Relaxed structures from a DFT study of one CO molecule in hydrogenated amorphous carbon (a-C:H) with 36% H (modelled as C96H54)

They can include metastable forms, forms that only their symmetry keeps from distorting, and reference structures, such as a clean host or a free molecule. Many lattices were held, and may come from another functional. Learned potentials proposed many of the starting structures, and made any amorphous part.

A cell of the film with one added CO (97 C, 54 H and 1 O atoms), relaxed in r2SCAN+rVV10:
152
Lattice="10.2548 -0.0977 -0.2893 -0.0942 10.4037 0.2877 -0.2813 0.2827 10.4784" pbc="T T T"
C 7.514 5.344 -0.03
C 7.94 1.734 0.386
C 5.548 1.966 0.392
C 8.156 3.053 0.373
H 2.392 8.948 0.443
C 4.842 5.102 0.501
H 1.804 6.6 0.514
C 6.395 10.149 0.553
H 4.332 9.36 0.663
H 10.133 0.438 0.802
C 3.102 1.203 0.812
H 0.849 4.407 0.908
C 4.548 0.995 1.102
H 4.507 5.953 1.093
C 5.034 9.959 1.247
H 7.382 7.695 1.338
H 8.124 9.329 1.329
C 7.736 5.127 1.447
C 0.516 3.636 1.597
C 4.856 4.01 1.582
C 8.252 0.937 1.653
C 2.502 2.025 1.675
C 8.187 3.714 1.717
H 4.977 7.29 1.697
C 7.414 10.061 1.671
C 9.742 0.509 1.828
C 1.144 2.476 1.834
C 5.729 2.769 1.766
H 9.508 8.796 1.822
H 1.338 8.708 2.025
C 9.638 3.746 2.294
C 3.756 3.925 2.346
H 2.987 4.696 2.389
C 7.084 7.402 2.35
C 4.751 1.74 2.455
C 7.418 5.929 2.476
C 5.549 7.685 2.542
C 7.06 2.959 2.59
C 5.345 9.225 2.599
C 9.837 9.437 2.645
H 9.77 4.732 2.748
H 3.019 7.614 2.675
C 0.377 1.644 2.829
C 3.456 2.522 2.796
H 1.655 10.142 2.913
C 7.678 1.601 2.989
C 1.08 9.207 2.963
C 6.76 9.664 2.961
C 9.971 2.649 3.325
C 7.569 8.449 3.442
H 3.427 9.898 3.411
H 1.052 1.115 3.502
C 6.7 0.507 3.634
C 5.119 0.828 3.62
C 2.83 7.747 3.742
C 4.468 9.816 3.705
C 7.151 5.301 3.83
C 5.16 6.932 3.79
C 9.016 8.835 3.824
H 1.287 4.166 3.875
H 9.526 7.869 3.95
C 8.756 2.079 3.994
C 6.917 3.736 3.96
C 1.722 8.437 4.065
C 3.101 2.254 4.258
C 5.822 5.863 4.251
H 7.155 8.032 4.358
H 9.124 1.22 4.537
C 0.836 3.43 4.547
C 4.052 7.489 4.615
C 8.362 5.496 4.73
C 5.646 3.655 4.783
H 8.835 6.467 4.84
C 4.28 1.468 4.885
C 8.084 3.14 4.87
C 2.014 2.567 5.011
C 4.624 8.964 4.976
C 8.961 4.354 5.085
C 5.138 4.883 5.061
C 9.185 9.495 5.251
C 6.818 10.236 5.259
C 5.322 2.405 5.471
C 1.324 8.574 5.502
C 5.997 9.202 5.55
C 0.157 4.258 5.691
H 0.939 7.559 5.722
C 3.627 0.452 5.797
H 0.666 5.225 5.787
C 3.682 6.646 5.833
C 4.096 5.361 5.926
C 0.158 9.394 6.066
C 8.047 10.202 6.139
C 3.859 9.421 6.193
H 9.596 1.423 6.274
C 6.265 1.982 6.319
C 7.676 2.484 6.294
C 1.938 2.034 6.447
C 8.567 1.188 6.533
C 2.517 8.72 6.519
C 2.555 0.688 6.551
H 0.285 3.749 6.647
H 3.732 4.722 6.731
H 0.907 2.011 6.787
H 6.098 1.099 6.917
C 6.165 8.669 6.934
C 2.86 7.279 6.958
H 6.188 7.568 6.982
H 2.448 2.75 7.115
H 1.935 6.705 7.105
H 8.757 7.583 7.153
C 7.519 9.319 7.37
C 8.007 3.395 7.465
C 4.812 9.267 7.485
C 0.504 9.562 7.475
H 8.58 1.036 7.616
H 9.062 3.628 7.566
C 1.987 9.775 7.553
H 5.047 10.287 7.8
C 8.612 8.383 7.898
H 4.566 6.68 8.104
H 7.287 10.027 8.174
C 3.651 7.232 8.3
H 6.146 3.606 8.415
C 7.216 3.814 8.46
C -0.283 9.11 8.47
C 4.011 8.666 8.635
H 8.248 7.901 8.814
C 2.699 9.494 8.893
H 6.354 1.53 9.122
O 0.812 3.371 9.083
H 3.632 4.562 9.145
H 5.617 5.532 9.103
H 3.015 10.46 9.304
C 0.482 2.324 9.391
H 8.856 4.582 9.523
C 2.93 6.592 9.459
H 4.611 8.673 9.551
C 7.798 4.351 9.747
C 0.282 9.13 9.862
C 3.354 5.231 9.973
C 1.8 8.8 9.957
H 4.813 2.907 10.122
C 5.758 5.887 10.128
H 7.789 6.495 10.076
H 5.631 6.975 10.07
C 2.041 7.328 10.137
C 6.408 1.441 10.21
H 6.308 9.66 10.276
H 0.108 10.126 10.295
H 2.317 1.068 10.425
H 2.523 4.766 10.504
H -0.26 8.417 10.5

A cell of the film with one added CO (97 C, 54 H and 1 O atoms), relaxed in r2SCAN+rVV10:
152
Lattice="10.2548 -0.0977 -0.2893 -0.0942 10.4037 0.2877 -0.2813 0.2827 10.4784" pbc="T T T"
C 7.515 5.336 -0.033
C 7.931 1.723 0.385
C 5.54 1.963 0.388
C 8.129 3.04 0.378
H 2.392 9.011 0.446
C 4.846 5.104 0.513
C 6.385 10.144 0.55
H 1.85 6.651 0.56
H 4.323 9.352 0.663
H 10.124 0.426 0.796
C 3.094 1.218 0.789
H 0.845 4.395 0.882
C 4.536 0.994 1.093
H 4.524 5.953 1.115
C 5.024 9.955 1.244
H 7.376 7.691 1.337
H 8.115 9.321 1.324
C 7.733 5.122 1.446
C 8.245 0.928 1.649
C 0.502 3.624 1.565
C 4.849 4.004 1.584
C 2.492 2.024 1.664
C 8.174 3.708 1.715
H 4.969 7.29 1.699
C 7.405 10.054 1.667
C 9.736 0.5 1.824
C 1.132 2.468 1.809
C 5.719 2.763 1.765
H 9.5 8.787 1.821
H 1.329 8.683 2.029
C 9.632 3.737 2.275
C 3.746 3.919 2.345
C 7.078 7.398 2.349
H 2.979 4.691 2.388
C 4.738 1.734 2.45
C 7.413 5.925 2.474
C 5.543 7.683 2.543
C 7.052 2.954 2.59
C 5.338 9.222 2.599
C 9.831 9.428 2.643
H 9.771 4.724 2.725
H 3.02 7.609 2.682
C 0.374 1.638 2.813
C 3.443 2.515 2.793
H 1.651 10.127 2.9
C 7.672 1.597 2.983
C 1.075 9.194 2.962
C 6.754 9.66 2.958
C 9.968 2.643 3.309
C 7.563 8.445 3.44
H 3.421 9.896 3.412
H 1.056 1.113 3.483
C 6.695 0.505 3.627
C 5.113 0.827 3.616
C 2.829 7.743 3.748
C 4.463 9.815 3.704
C 7.147 5.297 3.828
C 5.158 6.931 3.792
C 9.011 8.826 3.822
H 1.286 4.153 3.86
H 9.519 7.858 3.946
C 8.753 2.074 3.982
C 6.914 3.732 3.961
C 1.719 8.431 4.069
C 3.095 2.254 4.26
C 5.82 5.861 4.252
H 7.148 8.029 4.357
H 9.124 1.212 4.518
C 0.83 3.421 4.532
C 4.054 7.49 4.62
C 8.36 5.492 4.728
C 5.647 3.654 4.789
H 8.832 6.463 4.841
C 4.278 1.471 4.885
C 8.087 3.135 4.867
C 2.008 2.567 5.015
C 4.622 8.966 4.976
C 8.96 4.349 5.079
C 5.14 4.883 5.068
C 9.18 9.483 5.25
C 6.816 10.239 5.252
C 5.327 2.402 5.474
C 1.323 8.568 5.506
C 5.994 9.207 5.548
C 0.157 4.254 5.67
H 0.943 7.553 5.731
C 3.62 0.456 5.793
H 0.668 5.22 5.755
C 3.694 6.653 5.844
C 4.106 5.367 5.938
C 0.154 9.387 6.067
C 8.047 10.203 6.129
H 9.607 1.417 6.225
C 3.855 9.428 6.19
C 6.274 1.975 6.317
C 7.691 2.467 6.294
C 2.55 0.693 6.549
C 8.586 1.176 6.509
C 1.943 2.047 6.462
C 2.517 8.725 6.521
H 0.288 3.749 6.628
H 3.744 4.732 6.749
H 0.922 2.039 6.837
H 6.105 1.095 6.918
C 6.161 8.687 6.938
C 2.872 7.289 6.966
H 6.191 7.587 6.997
H 2.483 2.754 7.118
H 1.954 6.712 7.1
H 8.723 7.632 7.172
C 7.505 9.352 7.373
C 8.042 3.331 7.497
C 4.809 9.285 7.481
C 0.501 9.566 7.475
H 8.632 1.023 7.592
C 1.985 9.781 7.551
H 9.114 3.405 7.683
H 5.04 10.307 7.789
C 8.593 8.429 7.917
H 4.576 6.703 8.119
O -0.111 6.034 8.182
H 7.259 10.081 8.155
H 6.157 3.733 8.321
C 3.66 7.255 8.312
C 7.238 3.829 8.442
C -0.29 9.136 8.475
C 4.015 8.69 8.635
C 0.459 5.192 8.697
H 8.231 7.949 8.835
C 2.703 9.517 8.891
H 6.345 1.531 9.119
H 5.609 5.541 9.109
H 3.623 4.595 9.152
H 3.022 10.489 9.287
C 2.952 6.629 9.486
H 4.618 8.703 9.548
H 8.855 4.532 9.577
C 7.784 4.334 9.756
C 0.287 9.156 9.864
C 3.356 5.258 9.989
C 1.81 8.839 9.967
H 4.808 2.907 10.119
C 5.759 5.888 10.134
H 7.797 6.481 10.065
H 5.636 6.977 10.083
C 6.398 1.436 10.207
C 2.078 7.375 10.175
H 6.298 9.656 10.272
H 0.109 10.15 10.304
H 2.312 1.136 10.374
H 2.517 4.796 10.512
H -0.254 8.445 10.506

A cell of the film with one added CO (97 C, 54 H and 1 O atoms), relaxed in r2SCAN+rVV10:
152
Lattice="10.2548 -0.0977 -0.2893 -0.0942 10.4037 0.2877 -0.2813 0.2827 10.4784" pbc="T T T"
C 7.547 5.386 -0.034
H 2.823 4.542 0.075
C 7.981 1.785 0.394
C 5.612 2.042 0.425
C 8.193 3.101 0.378
H 2.385 8.973 0.415
C 4.874 5.152 0.516
H 1.803 6.63 0.512
C 6.422 10.213 0.541
H 4.351 9.437 0.637
H 10.154 0.489 0.79
C 3.139 1.288 0.786
H 0.885 4.455 0.89
C 4.581 1.069 1.091
H 4.557 6.009 1.108
C 5.058 10.024 1.229
H 7.401 7.732 1.321
H 8.143 9.377 1.316
C 7.763 5.17 1.445
C 0.542 3.681 1.57
C 4.894 4.064 1.602
C 8.281 0.984 1.656
C 2.533 2.084 1.667
C 8.217 3.762 1.718
H 4.993 7.341 1.68
C 7.437 10.111 1.662
C 9.769 0.556 1.82
C 1.172 2.523 1.814
C 5.771 2.82 1.796
H 9.53 8.848 1.795
H 1.36 8.757 1.999
C 9.67 3.796 2.279
C 7.101 7.444 2.334
C 3.786 3.976 2.354
H 3.014 4.743 2.387
C 4.777 1.792 2.46
C 7.443 5.973 2.472
C 5.567 7.73 2.525
C 7.097 3.005 2.605
H 3.047 7.666 2.644
C 5.364 9.274 2.581
C 9.859 9.48 2.625
H 9.81 4.782 2.73
C 0.408 1.693 2.813
C 3.483 2.574 2.799
C 1.101 9.248 2.942
C 6.779 9.709 2.946
H 1.677 10.182 2.9
C 7.71 1.643 2.995
C 10.003 2.699 3.31
C 7.586 8.49 3.419
H 3.444 9.947 3.387
H 1.085 1.164 3.484
C 6.721 0.544 3.629
C 5.139 0.866 3.614
C 2.849 7.784 3.711
C 4.483 9.859 3.687
C 7.182 5.346 3.832
C 5.181 6.971 3.773
C 9.033 8.866 3.794
H 1.321 4.219 3.862
H 9.54 7.896 3.906
C 8.796 2.123 3.992
C 6.957 3.778 3.971
C 1.738 8.466 4.036
C 5.846 5.903 4.241
C 3.126 2.299 4.257
H 7.176 8.073 4.338
H 9.175 1.266 4.533
C 0.866 3.481 4.528
C 4.065 7.524 4.591
C 8.396 5.541 4.732
C 5.679 3.692 4.782
H 8.869 6.512 4.839
C 4.296 1.501 4.885
C 8.129 3.181 4.877
C 2.024 2.601 4.991
C 5.156 4.919 5.044
C 4.63 8.999 4.954
C 8.997 4.399 5.09
C 9.193 9.503 5.226
C 6.828 10.259 5.246
C 5.363 2.433 5.462
C 1.333 8.581 5.472
C 5.999 9.23 5.53
C 0.195 4.306 5.684
H 0.959 7.56 5.68
C 3.618 0.474 5.776
H 0.705 5.273 5.773
C 3.691 6.68 5.806
C 4.099 5.395 5.892
C 0.161 9.387 6.042
C 8.056 10.205 6.12
C 3.861 9.445 6.174
H 9.615 1.394 6.277
C 6.316 2.01 6.304
C 7.731 2.499 6.293
C 1.859 2.006 6.386
C 2.521 0.691 6.504
C 8.583 1.177 6.52
C 2.52 8.734 6.497
H 0.803 1.92 6.623
H 0.328 3.798 6.64
H 3.726 4.759 6.689
H 6.144 1.135 6.916
C 2.867 7.298 6.939
H 6.177 7.578 6.942
C 6.162 8.68 6.908
H 2.232 2.739 7.125
H 1.945 6.72 7.081
H 8.754 7.579 7.132
C 7.519 9.318 7.347
C 0.5 9.55 7.449
C 8.104 3.361 7.497
C 4.813 9.285 7.462
C 1.978 9.779 7.525
H 8.585 1.023 7.603
H 9.179 3.44 7.673
H 5.065 10.299 7.774
C 8.608 8.38 7.876
C 4.174 2.858 8.029
H 4.566 6.695 8.099
H 7.288 10.026 8.151
H 6.23 3.805 8.319
C 3.652 7.252 8.29
O 4.14 1.794 8.441
C 7.311 3.881 8.44
C -0.29 9.112 8.446
C 4.008 8.69 8.617
H 8.244 7.899 8.792
C 2.684 9.505 8.869
H 6.403 1.62 9.136
H 5.632 5.537 9.108
H 3.638 4.606 9.187
H 2.977 10.461 9.292
C 2.934 6.624 9.461
H 4.607 8.708 9.535
H 8.922 4.634 9.558
C 7.857 4.4 9.749
C 0.274 9.166 9.838
C 1.785 8.819 9.933
C 3.368 5.282 10.006
H 5.655 7 10.037
C 5.784 5.915 10.121
H 7.813 6.546 10.08
C 2.029 7.354 10.126
C 6.45 1.51 10.219
H 4.919 3.033 10.189
H 0.118 10.179 10.244
H 6.333 9.731 10.256
H 2.357 1.191 10.378
H -0.278 8.485 10.501

A cell of the film with one added CO (97 C, 54 H and 1 O atoms), relaxed in r2SCAN+rVV10:
152
Lattice="10.2548 -0.0977 -0.2893 -0.0942 10.4037 0.2877 -0.2813 0.2827 10.4784" pbc="T T T"
H 2.731 4.537 0.065
C 7.917 1.676 0.395
C 5.521 1.93 0.385
C 8.129 2.99 0.39
C 4.807 5.076 0.493
H 1.722 6.65 0.504
H 2.404 8.986 0.462
C 6.363 10.107 0.562
H 4.301 9.322 0.675
H 10.099 0.385 0.812
C 3.073 1.19 0.788
H 0.814 4.358 0.862
C 4.515 0.966 1.093
H 4.538 5.942 1.094
H 7.333 7.673 1.333
H 8.094 9.284 1.335
C 5.001 9.927 1.254
C 7.694 5.082 1.418
C 0.476 3.59 1.551
C 4.813 3.978 1.567
C 8.223 0.891 1.658
C 2.468 1.994 1.662
C 8.152 3.675 1.714
H 4.923 7.27 1.713
C 7.383 10.016 1.677
C 9.713 0.467 1.838
C 1.109 2.436 1.804
C 5.692 2.739 1.756
H 9.476 8.757 1.843
H 1.304 8.65 2.051
C 9.612 3.713 2.265
C 3.714 3.893 2.333
C 7.039 7.368 2.342
C 4.714 1.712 2.448
H 2.943 4.662 2.374
C 7.365 5.89 2.441
C 7.025 2.925 2.585
C 5.508 7.66 2.551
C 5.311 9.198 2.61
H 9.758 4.704 2.703
H 2.992 7.589 2.705
C 9.807 9.399 2.664
C 0.353 1.614 2.816
C 3.418 2.491 2.789
H 1.625 10.099 2.912
C 7.646 1.57 2.978
C 1.049 9.166 2.981
C 6.729 9.629 2.967
C 9.948 2.623 3.305
H 3.396 9.876 3.424
H 1.037 1.095 3.489
C 7.534 8.41 3.451
C 6.673 0.483 3.626
C 5.09 0.808 3.616
C 4.438 9.797 3.714
H 1.266 4.136 3.848
C 7.115 5.263 3.799
C 5.133 6.912 3.804
C 2.806 7.727 3.772
C 8.983 8.794 3.84
C 8.73 2.05 3.972
C 6.883 3.702 3.954
H 9.5 7.831 3.961
C 1.694 8.411 4.092
C 5.795 5.836 4.249
C 3.075 2.242 4.259
H 7.114 7.994 4.366
H 9.101 1.183 4.498
C 0.813 3.41 4.529
C 8.361 5.454 4.637
C 4.035 7.475 4.639
H 8.853 6.417 4.712
C 5.622 3.631 4.791
C 4.254 1.457 4.885
C 8.065 3.107 4.862
C 1.99 2.561 5.014
C 8.942 4.32 5.042
C 4.599 8.957 4.994
C 5.114 4.861 5.067
C 9.149 9.446 5.269
C 6.797 10.232 5.251
C 5.31 2.38 5.477
C 1.295 8.553 5.528
C 5.965 9.216 5.571
C 0.135 4.253 5.658
H 0.628 5.23 5.727
C 3.584 0.448 5.785
H 0.919 7.538 5.755
C 4.083 5.35 5.945
C 3.673 6.637 5.861
C 0.126 9.37 6.089
C 8.028 10.193 6.126
H 9.605 1.402 6.157
C 3.821 9.424 6.199
C 6.264 1.939 6.307
C 7.685 2.421 6.285
C 2.522 0.691 6.549
C 8.598 1.15 6.477
C 1.927 2.05 6.464
C 2.49 8.716 6.536
H 0.264 3.776 6.631
H 0.909 2.059 6.847
H 3.727 4.712 6.756
H 6.087 1.063 6.907
C 2.848 7.279 6.983
C 6.113 8.75 6.978
H 2.485 2.753 7.11
O 6.934 5.993 7.111
H 1.927 6.699 7.133
H 6.099 7.672 7.065
C 8.056 5.833 7.288
H 8.758 7.733 7.292
C 7.464 9.41 7.402
C 8.05 3.227 7.513
C 4.763 9.327 7.504
C 0.48 9.589 7.49
H 8.691 1.003 7.556
C 1.962 9.784 7.559
H 9.12 3.373 7.666
H 4.944 10.358 7.819
C 8.572 8.546 8.006
H 4.547 6.704 8.15
H 7.213 10.178 8.142
C 9.943 9.152 8.234
C 3.63 7.259 8.329
H 6.164 3.545 8.367
C 7.242 3.654 8.486
C 3.983 8.699 8.651
H 8.219 8.086 8.938
C 2.678 9.526 8.904
H 6.331 1.477 9.127
H 5.554 5.375 9.083
H 3.523 4.585 9.159
H 2.999 10.499 9.293
H 8.845 4.488 9.54
C 2.888 6.635 9.486
H 4.59 8.71 9.562
C 7.785 4.252 9.753
C 0.291 9.287 9.899
C 3.284 5.261 9.994
H 7.751 6.409 10.018
H 5.599 6.873 9.958
C 1.781 8.86 9.975
H 4.79 2.868 10.108
C 5.717 5.79 10.08
C 1.984 7.377 10.142
C 6.381 1.396 10.215
H 6.273 9.618 10.285
H 0.209 10.312 10.294
H 2.293 1.107 10.374
C 7.196 5.547 10.41
H -0.29 8.652 10.581

A cell of the film with one added CO (97 C, 54 H and 1 O atoms), relaxed in r2SCAN+rVV10:
152
Lattice="10.7473 0.3536 -0.4012 0.3643 10.5451 0.0131 -0.4098 0.0125 10.3852" pbc="T T T"
C 9.972 5.805 -0.06
H 1.182 2.841 0
C 3.367 7.906 0.178
C 0.417 7.991 0.2
C 9.771 10.341 0.172
H 3.516 2.205 0.31
H 5.825 2.446 0.321
C 6.387 5.495 0.262
C 7.704 5.812 0.252
C 8.067 8.329 0.375
H 1.205 4.962 0.466
H 10.53 1.609 0.57
H 3.818 3.912 0.629
H 2.603 6.016 0.756
C 10.29 8.076 0.756
C 6.654 8.75 0.782
C 5.448 6.583 0.889
C 9.708 1.036 1.02
H 8.826 1.692 0.983
C 8.262 6.939 1.043
C 9.252 9.12 0.992
C 9.777 6.726 1.13
H 3.238 8.238 1.215
H 6.681 9.727 1.284
H 4.635 6.087 1.429
C 6.188 7.623 1.782
H 4.198 1.35 2.197
C 7.51 7.114 2.303
C 8.881 9.34 2.434
C 9.998 0.805 2.523
C 10.305 6.293 2.478
H 1.633 1.864 2.579
H 3.536 3.714 2.72
H 0.365 5.212 2.816
H 4.873 9.085 2.785
H 7.417 6.196 2.895
H 9.818 1.776 3.003
C 5.526 8.238 3.029
H 5.833 2.837 3.142
C 9.336 10.391 3.139
C 1.763 0.962 3.19
H 10.59 3.864 3.224
C 8.032 8.249 3.166
C 0.71 0.133 3.326
C 4.374 1.25 3.275
H 5.098 0.438 3.403
H 4.442 5.82 3.372
H 8.043 3.797 3.476
H 7.777 2.014 3.563
H 4.913 7.531 3.596
C 3.95 3.684 3.736
C 9.998 6.714 3.737
C 4.996 2.555 3.794
C 6.732 8.672 3.843
C 3.047 0.913 4.013
C 4.655 4.972 4.009
H 1.208 9.782 3.95
H 1.863 3.355 4.121
C 10.08 3.933 4.174
C 9.056 7.772 4.162
C 8.734 3.918 4.3
C 7.684 1.379 4.428
C 8.647 10.731 4.418
H 3.482 10.449 4.458
C 2.781 3.34 4.719
C 10.691 6.159 4.909
C 5.568 5.036 4.979
C 6.819 9.209 5.052
C 2.935 1.901 5.234
H 6.148 5.943 5.158
C 5.455 2.471 5.259
H 2.26 5.298 5.276
C 9.198 8.511 5.29
H 0.81 1.492 5.373
C 10.651 4.638 5.384
C 6.751 1.658 5.531
C 8.206 9.656 5.492
C 8.351 4.202 5.673
H 5.957 9.401 5.689
H 6.372 0.685 5.781
C 2.48 4.374 5.822
H 0.442 8.845 5.784
C 5.739 3.875 5.904
C 1.684 1.52 6.03
C 10.559 8.488 5.957
C 4.271 1.836 6.069
O 3.273 8.244 6.062
C 0.305 6.71 6.233
H 4.462 0.768 6.257
C 9.47 4.571 6.344
H 10.099 10.801 6.317
H 1.804 0.512 6.461
C 7.171 3.786 6.519
C 1.21 3.966 6.577
H 3.667 5.85 6.739
C 7.378 2.264 6.889
C 3.458 4.809 6.962
C 8.213 10.09 7.035
C 1.502 2.512 7.133
H 5.27 6.649 7.134
C 3.265 8.799 7.058
C 4.762 4.032 7.159
C 8.869 1.831 7.328
H 7.392 5.744 7.25
C 9.543 10.863 7.262
C 4.24 2.58 7.44
C 0.777 6.289 7.481
H 8.3 9.112 7.522
C 9.834 2.719 7.662
C 7.159 4.757 7.677
C 9.624 4.248 7.818
C 1.167 4.917 7.798
C 7.072 10.753 7.821
C 6.475 1.54 7.926
C -0.001 8.425 7.865
C 2.81 2.46 7.984
C 5.7 4.81 8.21
C 5.349 6.308 8.173
C 10.379 9.89 8.162
C 0.537 2.108 8.299
C 2.607 4.829 8.314
H 2.772 1.438 8.399
C 0.568 7.229 8.429
H 6.443 10.075 8.38
H 0.742 1.062 8.56
C 5.145 2.006 8.575
C 8.308 4.429 8.64
H 6.215 6.845 8.569
H 4.699 1.06 8.915
C 0.215 4.4 8.899
H 8.121 3.418 9.028
C 4.172 6.65 9.004
C 2.522 3.438 9.081
C 3.003 6.01 9.13
H 5.78 8.691 9.057
C 0.995 3.147 9.351
C 5.734 4.294 9.671
H 7.802 8.293 9.673
C 10.576 9.82 9.691
H 6.708 3.839 9.778
C 8.408 5.312 9.845
C 4.947 2.983 9.858
C 0.716 6.883 9.856
H 2.641 8.731 9.896
H 8.567 10.648 9.862
C 5.258 8.753 10.013
H 4.643 9.659 9.979
C 0.12 5.394 10.091
C 3.464 3.152 10.235
C 2.19 6.662 10.24
C 4.376 7.535 10.186
H 0.712 10.079 10.35

A cell of the film with one added CO (97 C, 54 H and 1 O atoms), relaxed in r2SCAN+rVV10:
152
Lattice="10.7473 0.3536 -0.4012 0.3643 10.5451 0.0131 -0.4098 0.0125 10.3852" pbc="T T T"
C 9.971 5.808 -0.063
H 1.185 2.846 0.005
C 3.368 7.921 0.146
C 7.702 5.82 0.242
C 0.419 7.992 0.2
C 9.777 10.345 0.17
H 3.518 2.216 0.316
H 5.828 2.459 0.323
C 6.385 5.505 0.251
C 8.071 8.338 0.367
H 1.207 4.967 0.469
H 10.548 1.606 0.567
H 3.82 3.925 0.627
H 2.613 6.038 0.752
C 10.293 8.079 0.759
C 6.655 8.76 0.771
H 8.84 1.712 0.947
C 5.446 6.595 0.875
C 9.714 1.047 1.01
C 8.261 6.947 1.032
C 9.255 9.126 0.989
C 9.774 6.728 1.127
H 3.235 8.276 1.175
H 6.679 9.737 1.27
H 4.628 6.103 1.411
C 6.189 7.632 1.77
H 4.202 1.315 2.208
C 7.51 7.122 2.291
C 8.88 9.348 2.428
C 9.974 0.834 2.52
H 1.707 1.798 2.463
C 10.282 6.277 2.476
H 3.535 3.692 2.717
H 0.32 5.174 2.813
H 4.846 9.053 2.809
H 7.416 6.203 2.881
H 9.764 1.804 2.989
C 5.533 8.226 3.027
H 5.832 2.806 3.143
C 9.324 10.403 3.132
C 1.766 0.962 3.171
H 10.595 3.842 3.23
C 8.034 8.254 3.157
C 4.37 1.224 3.289
H 4.525 5.766 3.301
C 0.675 0.198 3.369
H 5.091 0.411 3.428
C 2.337 7.082 3.411
H 8.043 3.793 3.474
H 7.763 2.019 3.569
H 4.966 7.486 3.595
C 3.953 3.665 3.732
C 9.985 6.704 3.737
C 4.994 2.532 3.797
C 6.736 8.676 3.834
C 3.038 0.904 4.02
C 4.683 4.943 3.984
H 1.865 3.341 4.115
H 1.134 9.929 4.102
C 10.079 3.92 4.177
C 9.055 7.776 4.155
O 2.437 7.883 4.215
C 8.734 3.909 4.3
C 7.677 1.382 4.432
C 8.641 10.735 4.416
H 3.455 10.441 4.472
C 2.781 3.33 4.718
C 10.676 6.147 4.909
C 5.584 5.016 4.964
C 6.817 9.21 5.045
H 6.189 5.911 5.12
C 2.933 1.893 5.239
C 5.451 2.461 5.264
H 2.246 5.281 5.269
C 9.196 8.514 5.283
H 0.811 1.475 5.388
C 10.648 4.626 5.386
C 6.748 1.653 5.538
C 8.203 9.658 5.488
C 8.349 4.194 5.673
H 5.951 9.394 5.68
H 6.372 0.679 5.787
C 2.476 4.364 5.819
H 0.447 8.831 5.793
C 5.737 3.867 5.904
C 1.688 1.508 6.042
C 10.552 8.482 5.957
C 4.269 1.829 6.075
C 0.287 6.701 6.234
H 4.458 0.761 6.265
C 9.469 4.561 6.345
H 10.097 10.799 6.318
H 1.816 0.5 6.473
C 7.169 3.781 6.519
C 1.208 3.957 6.578
H 3.659 5.852 6.728
C 7.377 2.261 6.892
C 3.455 4.808 6.955
C 8.21 10.089 7.034
C 1.502 2.505 7.139
H 5.266 6.65 7.117
C 4.759 4.032 7.154
H 7.393 5.741 7.243
C 8.869 1.828 7.332
C 9.541 10.86 7.263
C 4.239 2.579 7.443
C 0.77 6.283 7.479
H 8.296 9.11 7.518
C 9.833 2.716 7.668
C 7.158 4.756 7.673
C 9.623 4.245 7.82
C 1.164 4.914 7.796
C 7.071 10.753 7.823
C 6.475 1.54 7.93
C -0.01 8.419 7.864
C 2.81 2.461 7.99
C 5.698 4.814 8.202
C 5.348 6.312 8.157
C 10.377 9.886 8.162
C 0.538 2.106 8.307
C 2.606 4.833 8.309
H 2.774 1.44 8.411
C 0.561 7.225 8.427
H 6.443 10.075 8.383
H 6.215 6.85 8.549
H 0.741 1.061 8.573
C 5.146 2.01 8.578
C 8.306 4.429 8.638
H 4.7 1.065 8.923
C 0.216 4.399 8.9
H 8.117 3.42 9.03
C 4.171 6.656 8.987
H 5.793 8.687 9.043
C 2.523 3.443 9.082
C 3.004 6.016 9.118
C 0.996 3.149 9.355
C 5.732 4.303 9.665
H 7.809 8.305 9.666
C 10.579 9.82 9.69
H 6.706 3.849 9.773
C 8.407 5.317 9.839
H 2.643 8.733 9.847
C 4.948 2.991 9.858
C 0.716 6.884 9.854
H 8.573 10.65 9.858
C 5.265 8.758 9.995
H 4.654 9.667 9.954
C 0.122 5.395 10.092
C 3.465 3.162 10.237
C 2.193 6.671 10.229
C 4.378 7.544 10.168
H 0.716 10.078 10.345
